Relaxed structures from a DFT study of Pd at the Σ13 (510)[001] symmetric tilt grain boundary in bcc Mo

They can include metastable forms and reference structures, such as a clean host or a free molecule. Learned potentials proposed many of the starting structures, and made any amorphous part.

A periodic cell (Mo125Pd), relaxed in r2SCAN with the first 18 atoms held:
126
Lattice="4.7262 8.0329 0 -4.7262 8.0329 0 0 0 26.3832" pbc="T T T"
Mo -3.151 6.823 0
Mo 0 6.823 0
Mo 3.151 6.823 0
Mo -3.151 9.971 0
Mo 0 9.97 0
Mo 3.151 9.97 0
Mo 0 3.778 1.269
Mo -1.575 11.81 1.269
Mo 1.575 11.81 1.269
Mo 0 0.577 1.606
Mo -1.575 8.61 1.606
Mo 1.575 8.61 1.606
Mo 0 0.577 24.777
Mo -1.575 8.61 24.777
Mo 1.575 8.61 24.777
Mo 0 3.778 25.114
Mo -1.575 11.81 25.114
Mo 1.575 11.81 25.114
Mo -1.575 5.628 2.199
Mo 1.576 5.629 2.194
Mo 0 13.662 2.196
Mo -3.151 10.493 2.983
Mo 0 10.492 2.977
Mo 3.15 10.492 2.977
Mo -3.151 7.407 3.455
Mo 0 7.408 3.458
Mo 3.151 7.409 3.458
Mo 0 4.345 4.174
Mo -1.576 12.378 4.173
Mo 1.575 12.378 4.173
Mo 0.001 1.224 4.741
Mo -1.577 9.257 4.74
Mo 1.576 9.258 4.743
Mo -1.575 6.179 5.333
Mo 1.575 6.181 5.33
Mo 0 14.213 5.332
Mo -1.577 3.082 5.993
Mo 1.574 3.089 6.011
Mo -0.001 11.116 5.993
Mo -3.152 8.032 6.595
Mo -0.002 8.029 6.6
Mo 3.149 8.029 6.601
Mo 0.001 4.944 7.209
Mo -1.579 12.977 7.208
Mo 1.574 12.973 7.207
Mo 0 1.848 7.86
Mo -1.58 9.882 7.86
Mo 1.573 9.887 7.867
Mo -1.585 6.81 8.441
Mo 0.006 14.843 8.44
Mo 1.574 6.804 8.453
Mo -1.57 3.684 9.036
Mo -0.01 11.717 9.034
Mo 1.573 3.684 9.069
Mo -3.154 8.655 9.745
Mo 0.003 8.652 9.736
Mo 3.142 8.653 9.737
Mo -3.155 5.554 10.228
Mo -0.027 5.596 10.212
Mo 3.17 5.599 10.21
Mo -0.02 2.347 10.992
Mo -1.563 10.377 10.988
Mo 1.57 10.431 11.005
Mo -1.584 7.433 11.582
Mo 1.576 7.431 11.569
Mo 0.009 15.467 11.582
Mo -1.55 4.235 11.933
Pd 1.575 4.256 11.877
Mo -0.044 12.269 11.931
Mo -3.151 9.213 13.113
Mo -3.15 6.074 13.192
Mo -0.009 6.121 13.198
Mo 3.162 6.124 13.199
Mo 0.009 9.248 13.187
Mo 3.143 9.249 13.184
Mo 1.581 4.238 14.42
Mo -1.582 4.259 14.464
Mo 0.024 12.291 14.462
Mo 1.578 7.448 14.784
Mo -1.584 7.464 14.791
Mo 0.017 15.496 14.791
Mo 0.012 2.416 15.375
Mo 1.581 10.43 15.378
Mo -1.578 10.451 15.375
Mo 3.138 5.554 16.15
Mo -3.146 5.579 16.174
Mo 0.021 5.553 16.151
Mo 0.004 8.649 16.639
Mo 3.153 8.649 16.64
Mo -3.148 8.657 16.649
Mo -1.573 3.683 17.36
Mo 1.578 3.683 17.357
Mo 0.003 11.716 17.359
Mo -1.571 6.81 17.93
Mo 1.578 6.807 17.926
Mo 0.001 14.842 17.929
Mo 0.002 1.85 18.519
Mo -1.573 9.883 18.519
Mo 1.578 9.882 18.52
Mo 0.001 4.948 19.175
Mo -1.572 12.981 19.175
Mo 1.577 12.98 19.18
Mo -3.148 8.03 19.782
Mo 0.003 8.032 19.783
Mo 3.154 8.032 19.783
Mo -1.573 3.085 20.391
Mo 1.578 3.082 20.392
Mo 0.003 11.118 20.391
Mo -1.572 6.182 21.05
Mo 1.579 6.18 21.049
Mo 0.003 14.214 21.05
Mo 0.002 1.223 21.641
Mo -1.573 9.256 21.64
Mo 1.578 9.255 21.64
Mo 0.002 4.347 22.21
Mo -1.574 12.38 22.209
Mo 1.577 12.379 22.209
Mo -3.149 7.41 22.926
Mo 0.001 7.41 22.926
Mo 3.152 7.41 22.926
Mo -3.149 10.493 23.406
Mo 0.002 10.493 23.405
Mo 3.153 10.492 23.405
Mo -1.575 5.63 24.188
Mo 1.576 5.63 24.188
Mo 0 13.663 24.188

A periodic cell (Mo125Pd), relaxed in r2SCAN with the first 18 atoms held:
126
Lattice="4.7262 8.0329 0 -4.7262 8.0329 0 0 0 26.3832" pbc="T T T"
Mo -3.151 6.823 0
Mo 0 6.823 0
Mo 3.151 6.823 0
Mo -3.151 9.971 0
Mo 0 9.97 0
Mo 3.151 9.97 0
Mo 0 3.778 1.269
Mo -1.575 11.81 1.269
Mo 1.575 11.81 1.269
Mo 0 0.577 1.606
Mo -1.575 8.61 1.606
Mo 1.575 8.61 1.606
Mo 0 0.577 24.777
Mo -1.575 8.61 24.777
Mo 1.575 8.61 24.777
Mo 0 3.778 25.114
Mo -1.575 11.81 25.114
Mo 1.575 11.81 25.114
Mo -1.576 5.63 2.189
Mo 1.575 5.63 2.189
Mo -0.001 13.662 2.19
Mo -3.151 10.491 2.973
Mo -0.001 10.491 2.975
Mo 3.15 10.491 2.975
Mo -3.151 7.407 3.451
Mo 0 7.408 3.451
Mo 3.15 7.408 3.451
Mo -0.001 4.346 4.168
Mo -1.576 12.379 4.168
Mo 1.574 12.377 4.167
Mo -0.002 1.221 4.734
Mo -1.576 9.254 4.734
Mo 1.575 9.255 4.737
Mo -1.577 6.178 5.325
Mo 1.574 6.18 5.326
Mo -0.002 14.211 5.325
Mo -1.579 3.084 5.986
Mo 1.573 3.084 5.981
Mo -0.002 11.117 5.986
Mo -3.153 8.029 6.589
Mo -0.002 8.029 6.589
Mo 3.147 8.029 6.588
Mo -0.002 4.947 7.199
Mo -1.579 12.979 7.199
Mo 1.572 12.979 7.197
Mo -0.006 1.852 7.844
Mo -1.577 9.886 7.844
Mo 1.571 9.883 7.857
Mo -1.577 6.806 8.442
Mo 1.571 6.807 8.449
Mo -0.006 14.839 8.442
Mo -1.585 3.692 9.015
Mo 1.571 3.683 9.013
Mo 0.001 11.725 9.014
Mo -3.155 8.642 9.7
Mo -0.002 8.657 9.724
Mo 3.144 8.657 9.725
Mo -3.156 5.572 10.214
Mo -0.002 5.563 10.216
Mo 3.141 5.563 10.215
Mo -0.011 2.39 10.949
Mo -1.582 10.424 10.95
Mo 1.568 10.435 10.991
Mo -1.569 7.47 11.569
Mo 1.575 7.462 11.594
Mo -0.007 15.502 11.57
Mo -1.584 4.25 11.928
Mo 1.561 4.256 11.93
Mo -0.016 12.28 11.926
Mo -3.149 6.14 13.193
Mo -0.004 6.101 13.193
Mo 3.16 6.098 13.192
Mo 3.209 9.248 13.193
Mo -0.058 9.251 13.189
Pd -3.144 9.517 13.191
Mo -1.556 4.248 14.458
Mo 1.59 4.257 14.456
Mo 0.01 12.28 14.457
Mo -1.563 7.47 14.814
Mo 1.583 7.464 14.789
Mo 0 15.503 14.815
Mo 0.009 2.391 15.434
Mo -1.563 10.423 15.433
Mo 1.586 10.435 15.393
Mo -3.142 5.57 16.169
Mo 0.012 5.563 16.169
Mo 3.156 5.563 16.169
Mo -3.144 8.64 16.682
Mo 0.009 8.655 16.659
Mo 3.155 8.656 16.659
Mo -1.574 3.692 17.369
Mo 1.582 3.682 17.371
Mo 0.013 11.724 17.37
Mo -1.568 6.807 17.943
Mo 1.581 6.808 17.936
Mo 0.004 14.84 17.943
Mo 0.003 1.853 18.539
Mo -1.567 9.886 18.54
Mo 1.581 9.883 18.526
Mo 0.006 4.947 19.185
Mo -1.571 12.979 19.184
Mo 1.58 12.979 19.186
Mo -3.146 8.029 19.795
Mo 0.006 8.029 19.795
Mo 3.155 8.03 19.796
Mo -1.57 3.084 20.398
Mo 1.581 3.084 20.404
Mo 0.006 11.117 20.399
Mo -1.57 6.178 21.059
Mo 1.581 6.18 21.058
Mo 0.005 14.21 21.059
Mo 0.003 1.22 21.649
Mo -1.571 9.252 21.649
Mo 1.579 9.254 21.646
Mo 0.004 4.347 22.215
Mo -1.571 12.379 22.215
Mo 1.58 12.378 22.216
Mo -3.148 7.408 22.932
Mo 0.003 7.409 22.933
Mo 3.154 7.409 22.933
Mo -3.147 10.491 23.411
Mo 0.003 10.491 23.408
Mo 3.154 10.492 23.408
Mo -1.574 5.63 24.195
Mo 1.577 5.63 24.195
Mo 0.002 13.663 24.194

A periodic cell (Mo125Pd), relaxed in r2SCAN with the first 18 atoms held:
126
Lattice="4.7262 8.0329 0 -4.7262 8.0329 0 0 0 26.3832" pbc="T T T"
Mo -3.151 6.823 0
Mo 0 6.823 0
Mo 3.151 6.823 0
Mo -3.151 9.971 0
Mo 0 9.97 0
Mo 3.151 9.97 0
Mo 0 3.778 1.269
Mo -1.575 11.81 1.269
Mo 1.575 11.81 1.269
Mo 0 0.577 1.606
Mo -1.575 8.61 1.606
Mo 1.575 8.61 1.606
Mo 0 0.577 24.777
Mo -1.575 8.61 24.777
Mo 1.575 8.61 24.777
Mo 0 3.778 25.114
Mo -1.575 11.81 25.114
Mo 1.575 11.81 25.114
Mo -1.576 5.629 2.194
Mo 1.575 5.629 2.194
Mo -0.001 13.66 2.196
Mo -3.152 10.492 2.978
Mo -0.001 10.49 2.978
Mo 3.15 10.492 2.978
Mo -3.151 7.406 3.451
Mo -0.001 7.405 3.457
Mo 3.15 7.406 3.451
Mo -0.001 4.342 4.173
Mo -1.576 12.375 4.173
Mo 1.575 12.375 4.174
Mo -0.001 1.223 4.746
Mo -1.576 9.251 4.739
Mo 1.574 9.252 4.739
Mo -1.576 6.172 5.333
Mo 1.573 6.173 5.333
Mo -0.001 14.207 5.329
Mo -1.578 3.079 5.997
Mo 1.574 3.08 5.997
Mo -0.002 11.11 5.999
Mo -3.154 8.02 6.579
Mo -0.002 8.028 6.594
Mo 3.149 8.019 6.578
Mo -0.003 4.941 7.206
Mo -1.577 12.971 7.205
Mo 1.572 12.972 7.204
Mo -0.003 1.848 7.864
Mo -1.58 9.878 7.858
Mo 1.573 9.879 7.858
Mo -1.574 6.8 8.441
Mo 1.568 6.8 8.44
Mo -0.003 14.832 8.443
Mo -1.577 3.675 9.044
Mo 1.57 3.676 9.044
Mo -0.003 11.709 9.035
Mo -3.134 8.618 9.664
Mo 3.128 8.616 9.662
Mo -0.004 8.664 9.738
Mo -3.159 5.566 10.225
Mo -0.004 5.604 10.2
Mo 3.147 5.566 10.226
Mo -1.625 10.417 11.002
Mo 1.611 10.417 11.001
Pd -0.009 2.171 11.171
Mo -1.583 7.473 11.58
Mo 1.583 7.473 11.579
Mo 0.001 15.529 11.576
Mo -1.549 4.265 11.894
Mo 1.523 4.261 11.897
Mo -0.011 12.27 11.917
Mo -3.158 6.113 13.183
Mo 0.004 6.111 13.175
Mo 3.165 6.114 13.182
Mo 0.003 9.248 13.211
Mo -3.142 9.268 13.361
Mo 3.147 9.27 13.364
Mo -1.58 4.283 14.415
Mo 1.611 4.283 14.414
Mo 0.015 12.304 14.445
Mo -1.563 7.46 14.798
Mo 1.58 7.459 14.799
Mo 0.008 15.493 14.816
Mo 0.011 2.427 15.379
Mo -1.565 10.447 15.389
Mo 1.587 10.447 15.39
Mo -3.143 5.579 16.163
Mo 0.009 5.57 16.153
Mo 3.161 5.578 16.163
Mo 0.008 8.657 16.649
Mo -3.143 8.66 16.656
Mo 3.159 8.661 16.657
Mo -1.567 3.689 17.348
Mo 1.582 3.689 17.348
Mo 0.007 11.721 17.359
Mo -1.569 6.809 17.93
Mo 1.58 6.808 17.93
Mo 0.006 14.844 17.935
Mo 0.006 1.854 18.524
Mo -1.57 9.885 18.524
Mo 1.582 9.885 18.525
Mo 0.006 4.949 19.177
Mo -1.57 12.981 19.178
Mo 1.582 12.981 19.178
Mo -3.145 8.033 19.79
Mo 0.005 8.033 19.786
Mo 3.156 8.033 19.79
Mo -1.569 3.087 20.39
Mo 1.581 3.087 20.39
Mo 0.006 11.118 20.393
Mo -1.57 6.182 21.052
Mo 1.58 6.182 21.052
Mo 0.005 14.216 21.054
Mo 0.004 1.224 21.643
Mo -1.571 9.256 21.642
Mo 1.58 9.256 21.642
Mo 0.004 4.347 22.211
Mo -1.572 12.38 22.21
Mo 1.579 12.381 22.21
Mo -3.148 7.41 22.93
Mo 0.003 7.41 22.928
Mo 3.154 7.41 22.929
Mo -3.148 10.494 23.406
Mo 0.003 10.493 23.407
Mo 3.154 10.494 23.406
Mo -1.574 5.63 24.189
Mo 1.577 5.63 24.189
Mo 0.002 13.663 24.19

A periodic cell (Mo125Pd), relaxed in r2SCAN with the first 18 atoms held:
126
Lattice="4.7262 8.0329 0 -4.7262 8.0329 0 0 0 26.3832" pbc="T T T"
Mo -3.151 6.823 0
Mo 0 6.823 0
Mo 3.151 6.823 0
Mo -3.151 9.971 0
Mo 0 9.97 0
Mo 3.151 9.97 0
Mo 0 3.778 1.269
Mo -1.575 11.81 1.269
Mo 1.575 11.81 1.269
Mo 0 0.577 1.606
Mo -1.575 8.61 1.606
Mo 1.575 8.61 1.606
Mo 0 0.577 24.777
Mo -1.575 8.61 24.777
Mo 1.575 8.61 24.777
Mo 0 3.778 25.114
Mo -1.575 11.81 25.114
Mo 1.575 11.81 25.114
Mo -1.574 5.63 2.198
Mo 1.575 5.63 2.198
Mo -0.001 13.664 2.197
Mo -3.153 10.495 2.981
Mo -0.001 10.494 2.979
Mo 3.151 10.495 2.98
Mo -3.151 7.41 3.46
Mo 0 7.41 3.457
Mo 3.151 7.41 3.46
Mo -0.001 4.348 4.183
Mo -1.576 12.381 4.174
Mo 1.574 12.381 4.174
Mo -0.001 1.225 4.742
Mo -1.577 9.259 4.745
Mo 1.575 9.259 4.746
Mo -1.576 6.183 5.337
Mo 1.572 6.183 5.337
Mo -0.002 14.218 5.335
Mo -1.576 3.088 5.999
Mo 1.571 3.088 6
Mo -0.003 11.122 5.995
Mo -3.151 8.035 6.601
Mo -0.003 8.035 6.602
Mo 3.147 8.035 6.601
Mo -0.003 4.958 7.235
Mo -1.579 12.983 7.207
Mo 1.574 12.983 7.207
Mo -0.004 1.854 7.863
Mo -1.578 9.884 7.866
Mo 1.57 9.885 7.866
Mo -1.574 6.808 8.462
Mo 1.567 6.808 8.461
Mo -0.004 14.84 8.458
Mo -1.58 3.696 9.036
Mo 1.572 3.696 9.036
Mo -0.004 11.728 9.03
Mo -0.004 8.647 9.745
Mo -3.161 8.666 9.73
Mo 3.154 8.667 9.73
Mo -3.153 5.578 10.223
Mo 3.142 5.579 10.223
Mo -0.005 5.581 10.306
Mo -0.007 2.4 11.005
Mo -1.572 10.432 10.986
Mo 1.556 10.434 10.986
Mo -1.613 7.493 11.578
Mo 1.609 7.493 11.574
Mo -0.002 15.491 11.591
Mo -1.616 4.21 11.925
Mo 1.597 4.21 11.921
Mo -0.012 12.287 11.932
Mo -3.141 6.097 13.193
Pd 0.001 6.07 13.192
Mo 3.142 6.097 13.192
Mo -3.159 9.236 13.191
Mo 0 9.158 13.189
Mo 3.157 9.235 13.192
Mo -1.594 4.21 14.464
Mo 1.616 4.211 14.46
Mo 0.013 12.286 14.452
Mo -1.606 7.493 14.809
Mo 1.616 7.494 14.808
Mo 0.006 15.491 14.793
Mo 0.008 2.399 15.379
Mo -1.556 10.434 15.397
Mo 1.573 10.432 15.399
Mo 0.007 5.581 16.078
Mo -3.141 5.578 16.161
Mo 3.154 5.578 16.16
Mo 0.005 8.647 16.638
Mo -3.152 8.665 16.652
Mo 3.163 8.665 16.654
Mo -1.57 3.696 17.349
Mo 1.581 3.696 17.348
Mo 0.005 11.727 17.355
Mo -1.566 6.809 17.923
Mo 1.575 6.809 17.923
Mo 0.005 14.84 17.926
Mo 0.005 1.855 18.521
Mo -1.57 9.885 18.517
Mo 1.579 9.885 18.518
Mo 0.004 4.959 19.148
Mo -1.572 12.983 19.175
Mo 1.581 12.983 19.176
Mo -3.145 8.035 19.782
Mo 0.005 8.035 19.781
Mo 3.154 8.034 19.783
Mo -1.57 3.087 20.385
Mo 1.577 3.088 20.385
Mo 0.004 11.122 20.389
Mo -1.571 6.182 21.047
Mo 1.578 6.183 21.047
Mo 0.004 14.217 21.049
Mo 0.003 1.224 21.641
Mo -1.573 9.258 21.637
Mo 1.579 9.258 21.637
Mo 0.003 4.348 22.2
Mo -1.572 12.382 22.209
Mo 1.579 12.381 22.209
Mo -3.148 7.412 22.924
Mo 0.002 7.41 22.927
Mo 3.153 7.412 22.924
Mo -3.15 10.495 23.403
Mo 0.002 10.494 23.404
Mo 3.154 10.495 23.403
Mo -1.573 5.631 24.186
Mo 1.577 5.63 24.185
Mo 0.002 13.664 24.187

A periodic cell (Mo125Pd), relaxed in r2SCAN with the first 18 atoms held:
126
Lattice="4.7262 8.0329 0 -4.7262 8.0329 0 0 0 26.3832" pbc="T T T"
Mo -3.151 6.823 0
Mo 0 6.823 0
Mo 3.151 6.823 0
Mo -3.151 9.971 0
Mo 0 9.97 0
Mo 3.151 9.97 0
Mo 0 3.778 1.269
Mo -1.575 11.81 1.269
Mo 1.575 11.81 1.269
Mo 0 0.577 1.606
Mo -1.575 8.61 1.606
Mo 1.575 8.61 1.606
Mo 0 0.577 24.777
Mo -1.575 8.61 24.777
Mo 1.575 8.61 24.777
Mo 0 3.778 25.114
Mo -1.575 11.81 25.114
Mo 1.575 11.81 25.114
Mo -1.576 5.63 2.195
Mo 1.573 5.63 2.195
Mo -0.001 13.665 2.195
Mo -3.155 10.496 2.98
Mo -0.001 10.497 2.98
Mo 3.152 10.497 2.979
Mo -3.15 7.411 3.455
Mo -0.001 7.412 3.452
Mo 3.15 7.411 3.454
Mo -0.002 4.354 4.194
Mo -1.579 12.38 4.173
Mo 1.575 12.38 4.173
Mo -0.002 1.232 4.744
Mo -1.577 9.26 4.743
Mo 1.573 9.26 4.743
Mo -1.575 6.183 5.327
Mo 1.571 6.183 5.327
Mo -0.002 14.216 5.334
Mo -1.577 3.095 6.005
Mo 1.57 3.096 6.006
Mo -0.003 11.124 5.999
Mo -3.163 8.045 6.585
Mo -0.003 8.032 6.595
Mo 3.156 8.045 6.585
Mo -1.579 12.986 7.204
Mo 1.573 12.987 7.204
Mo -0.003 4.966 7.271
Mo -0.005 1.851 7.88
Mo -1.576 9.891 7.859
Mo 1.566 9.891 7.858
Mo -1.621 6.84 8.398
Mo 1.611 6.84 8.399
Mo -0.005 14.834 8.452
Mo -1.582 3.679 9.049
Mo 1.571 3.679 9.05
Mo -0.005 11.716 9.034
Mo -3.154 8.639 9.721
Mo -0.005 8.62 9.732
Mo 3.144 8.639 9.72
Mo -3.134 5.579 10.21
Mo 3.121 5.578 10.21
Pd -0.008 5.746 10.243
Mo -0.009 2.325 11.007
Mo -1.578 10.418 10.995
Mo 1.561 10.417 10.996
Mo -1.61 7.515 11.633
Mo 1.605 7.512 11.631
Mo -0.001 15.468 11.585
Mo -1.563 4.189 11.882
Mo 1.54 4.186 11.881
Mo -0.013 12.258 11.922
Mo 0.001 6.057 13.112
Mo -3.145 6.073 13.173
Mo 3.148 6.074 13.173
Mo -3.16 9.235 13.25
Mo 0.001 9.224 13.243
Mo 3.162 9.234 13.249
Mo -1.576 4.224 14.408
Mo 1.601 4.223 14.406
Mo 0.013 12.275 14.448
Mo -1.563 7.417 14.792
Mo 1.575 7.417 14.792
Mo 0.006 15.464 14.797
Mo 0.009 2.389 15.375
Mo -1.564 10.414 15.389
Mo 1.582 10.414 15.389
Mo 0.007 5.549 16.129
Mo -3.14 5.55 16.151
Mo 3.154 5.549 16.15
Mo -3.145 8.634 16.64
Mo 0.005 8.633 16.638
Mo 3.156 8.634 16.64
Mo -1.569 3.669 17.344
Mo 1.58 3.669 17.344
Mo 0.005 11.702 17.356
Mo -1.569 6.789 17.922
Mo 1.578 6.789 17.922
Mo 0.005 14.825 17.923
Mo 0.004 1.834 18.515
Mo -1.571 9.867 18.517
Mo 1.58 9.867 18.517
Mo 0.004 4.932 19.164
Mo -1.572 12.966 19.171
Mo 1.58 12.965 19.171
Mo -3.146 8.018 19.78
Mo 0.004 8.018 19.779
Mo 3.155 8.018 19.779
Mo -1.57 3.072 20.385
Mo 1.579 3.072 20.385
Mo 0.004 11.105 20.388
Mo -1.571 6.17 21.046
Mo 1.579 6.17 21.046
Mo 0.004 14.203 21.046
Mo 0.003 1.213 21.638
Mo -1.572 9.246 21.638
Mo 1.579 9.246 21.638
Mo 0.003 4.338 22.204
Mo -1.573 12.371 22.206
Mo 1.579 12.371 22.207
Mo -3.148 7.404 22.925
Mo 0.002 7.404 22.924
Mo 3.153 7.404 22.924
Mo -3.149 10.488 23.404
Mo 0.003 10.488 23.404
Mo 3.153 10.488 23.404
Mo -1.574 5.627 24.184
Mo 1.577 5.627 24.184
Mo 0.001 13.661 24.184

A periodic cell (Mo125Pd), relaxed in r2SCAN with the first 18 atoms held:
126
Lattice="4.7262 8.0329 0 -4.7262 8.0329 0 0 0 26.3832" pbc="T T T"
Mo -3.151 6.823 0
Mo 0 6.823 0
Mo 3.151 6.823 0
Mo -3.151 9.971 0
Mo 0 9.97 0
Mo 3.151 9.97 0
Mo 0 3.778 1.269
Mo -1.575 11.81 1.269
Mo 1.575 11.81 1.269
Mo 0 0.577 1.606
Mo -1.575 8.61 1.606
Mo 1.575 8.61 1.606
Mo 0 0.577 24.777
Mo -1.575 8.61 24.777
Mo 1.575 8.61 24.777
Mo 0 3.778 25.114
Mo -1.575 11.81 25.114
Mo 1.575 11.81 25.114
Mo -1.577 5.631 2.191
Mo 1.575 5.629 2.196
Mo 0 13.664 2.191
Mo -3.152 10.493 2.975
Mo -0.002 10.495 2.978
Mo 3.15 10.495 2.978
Mo -3.152 7.409 3.454
Mo -0.001 7.408 3.452
Mo 3.149 7.408 3.452
Mo -0.001 4.346 4.173
Mo -1.578 12.379 4.173
Mo 1.573 12.381 4.172
Mo -0.002 1.223 4.739
Mo -1.577 9.256 4.739
Mo 1.574 9.257 4.736
Mo -1.578 6.179 5.329
Mo 1.573 6.182 5.339
Mo -0.003 14.211 5.329
Mo -1.58 3.083 5.992
Mo 1.572 3.087 5.99
Mo -0.002 11.115 5.992
Mo -3.154 8.03 6.595
Mo -0.003 8.026 6.582
Mo 3.147 8.027 6.582
Mo -0.005 4.949 7.207
Mo -1.577 12.982 7.208
Mo 1.572 12.98 7.208
Mo 0.003 1.857 7.849
Mo -1.588 9.891 7.849
Mo 1.571 9.875 7.851
Mo -1.582 6.809 8.448
Mo -0.002 14.841 8.447
Mo 1.571 6.796 8.464
Mo -1.587 3.679 9.023
Mo 1.57 3.683 9.025
Mo 0 11.711 9.023
Mo -3.155 8.647 9.729
Mo -0.023 8.664 9.669
Mo 3.164 8.665 9.669
Mo -3.158 5.561 10.221
Mo -0.015 5.577 10.226
Mo 3.151 5.577 10.226
Mo -0.016 2.392 10.981
Mo -1.577 10.426 10.982
Mo 1.567 10.36 11.026
Mo -1.543 7.473 11.578
Pd 1.576 7.626 11.648
Mo -0.037 15.505 11.578
Mo -1.598 4.229 11.921
Mo 1.562 4.262 11.904
Mo -0.002 12.261 11.921
Mo -3.149 6.116 13.18
Mo -0.034 6.106 13.209
Mo 3.189 6.102 13.208
Mo -3.152 9.273 13.212
Mo -0.008 9.372 13.31
Mo 3.157 9.37 13.309
Mo -1.565 4.255 14.449
Mo 1.591 4.279 14.434
Mo 0.02 12.289 14.45
Mo -1.574 7.457 14.797
Mo 1.582 7.476 14.758
Mo 0.012 15.49 14.798
Mo 0.018 2.422 15.405
Mo -1.571 10.455 15.405
Mo 1.587 10.453 15.422
Mo -3.142 5.58 16.168
Mo 0.01 5.576 16.16
Mo 3.157 5.576 16.161
Mo 0.009 8.657 16.648
Mo 3.156 8.658 16.648
Mo -3.144 8.658 16.651
Mo -1.566 3.689 17.366
Mo 1.582 3.688 17.359
Mo 0.005 11.722 17.366
Mo -1.569 6.81 17.932
Mo 1.581 6.816 17.917
Mo 0.006 14.843 17.932
Mo 0.006 1.852 18.529
Mo -1.57 9.886 18.53
Mo 1.581 9.886 18.534
Mo 0.006 4.951 19.178
Mo -1.571 12.984 19.178
Mo 1.581 12.984 19.182
Mo -3.146 8.034 19.789
Mo 0.005 8.035 19.79
Mo 3.156 8.035 19.791
Mo -1.57 3.087 20.396
Mo 1.581 3.086 20.394
Mo 0.005 11.12 20.396
Mo 1.58 6.184 21.049
Mo -1.571 6.183 21.054
Mo 0.005 14.216 21.054
Mo 0.004 1.224 21.644
Mo -1.571 9.256 21.644
Mo 1.58 9.257 21.646
Mo 0.004 4.349 22.211
Mo -1.572 12.381 22.211
Mo 1.58 12.382 22.212
Mo -3.148 7.411 22.93
Mo 0.004 7.41 22.93
Mo 3.153 7.411 22.93
Mo -3.148 10.494 23.408
Mo 0.002 10.494 23.408
Mo 3.154 10.494 23.408
Mo -1.574 5.63 24.19
Mo 1.577 5.63 24.188
Mo 0.001 13.663 24.189

A slab (Mo125Pd), relaxed in r2SCAN with the first 18 atoms held:
126
Lattice="4.7262 8.0329 0 -4.7262 8.0329 0 0 0 38.15" pbc="T T F"
Mo -0.001 0.581 16.855
Mo -1.576 8.614 16.855
Mo 1.574 8.614 16.855
Mo -0.001 3.778 17.191
Mo -1.576 11.811 17.191
Mo 1.574 11.811 17.191
Mo -3.152 6.834 18.464
Mo -0.001 6.834 18.464
Mo 3.15 6.834 18.464
Mo -3.152 9.975 18.459
Mo -0.001 9.975 18.459
Mo 3.15 9.975 18.459
Mo -0.001 3.777 19.731
Mo -1.576 11.81 19.731
Mo 1.574 11.81 19.731
Mo -0.001 0.579 20.065
Mo -1.576 8.612 20.065
Mo 1.574 8.612 20.065
Mo -1.576 4.217 6.505
Mo 1.575 4.219 6.505
Mo -0.001 12.25 6.505
Mo -1.575 7.396 7.108
Mo 1.575 7.392 7.107
Mo -0.002 15.428 7.108
Mo -0.001 2.526 7.527
Mo -1.576 10.559 7.527
Mo 1.574 10.559 7.527
Mo -3.152 5.577 8.118
Mo -0.001 5.577 8.118
Mo 3.15 5.577 8.119
Mo -3.152 8.632 8.733
Mo -0.001 8.632 8.733
Mo 3.15 8.632 8.733
Mo -1.576 3.689 9.407
Mo 1.574 3.689 9.407
Mo -0.001 11.722 9.407
Mo -1.576 6.793 10.054
Mo 1.574 6.793 10.054
Mo -0.001 14.826 10.054
Mo -0.001 1.839 10.616
Mo -1.576 9.872 10.616
Mo 1.574 9.872 10.616
Mo -0.001 4.946 11.225
Mo -1.576 12.979 11.225
Mo 1.574 12.979 11.225
Mo -3.152 8.028 11.87
Mo -0.001 8.027 11.87
Mo 3.15 8.027 11.87
Mo -1.576 3.086 12.464
Mo 1.574 3.087 12.464
Mo -0.001 11.12 12.464
Mo -1.576 6.179 13.14
Mo 1.574 6.179 13.14
Mo -0.001 14.212 13.14
Mo -0.001 1.227 13.719
Mo -1.576 9.26 13.719
Mo 1.574 9.259 13.719
Mo -0.001 4.349 14.279
Mo -1.576 12.382 14.279
Mo 1.574 12.381 14.279
Mo -3.152 7.411 15.007
Mo -0.001 7.411 15.007
Mo 3.15 7.412 15.007
Mo -3.152 10.495 15.479
Mo -0.001 10.495 15.478
Mo 3.15 10.495 15.479
Mo -1.576 5.631 16.269
Mo 1.575 5.632 16.269
Mo -0.001 13.664 16.269
Mo -1.576 5.631 20.655
Mo 1.574 5.63 20.654
Mo -0.002 13.664 20.655
Mo -3.152 10.497 21.434
Mo -0.002 10.498 21.438
Mo 3.151 10.498 21.438
Mo -3.152 7.411 21.915
Mo -0.001 7.411 21.908
Mo 3.15 7.412 21.908
Mo -0.001 4.35 22.642
Mo -1.577 12.383 22.642
Mo 1.574 12.381 22.635
Mo 0 1.227 23.199
Mo -1.577 9.26 23.199
Mo 1.574 9.259 23.195
Mo -1.578 6.185 23.795
Mo 1.574 6.185 23.793
Mo 0 14.217 23.795
Mo -1.576 3.096 24.463
Mo 1.574 3.097 24.458
Mo -0.002 11.129 24.463
Mo -0.001 8.027 25.033
Mo 3.149 8.027 25.033
Mo -3.152 8.038 25.059
Mo 0.001 4.945 25.684
Mo -1.578 12.978 25.684
Mo 1.574 12.986 25.667
Mo 0.002 1.851 26.302
Mo -1.579 9.884 26.302
Mo 1.574 9.887 26.295
Mo -1.578 6.804 26.914
Mo 1.574 6.801 26.915
Mo 0.001 14.837 26.914
Mo -1.588 3.71 27.53
Mo 1.574 3.695 27.546
Mo 0.011 11.743 27.53
Mo 0 8.649 28.111
Mo 3.149 8.649 28.111
Mo -3.152 8.655 28.163
Mo -3.152 5.543 28.734
Mo 0.011 5.534 28.738
Mo 3.137 5.534 28.738
Mo -0.054 2.484 29.401
Mo -1.523 10.517 29.401
Mo 1.574 10.469 29.445
Mo -1.54 7.406 30.027
Mo 1.574 7.418 30.04
Mo -0.037 15.439 30.027
Mo 1.574 4.317 30.633
Mo -1.588 4.387 30.605
Mo 0.011 12.42 30.606
Pd -3.152 9.274 31.147
Mo -0.075 9.28 31.051
Mo 3.223 9.281 31.051
Mo 0.017 6.073 31.619
Mo 3.131 6.072 31.619
Mo -3.152 6.173 31.612
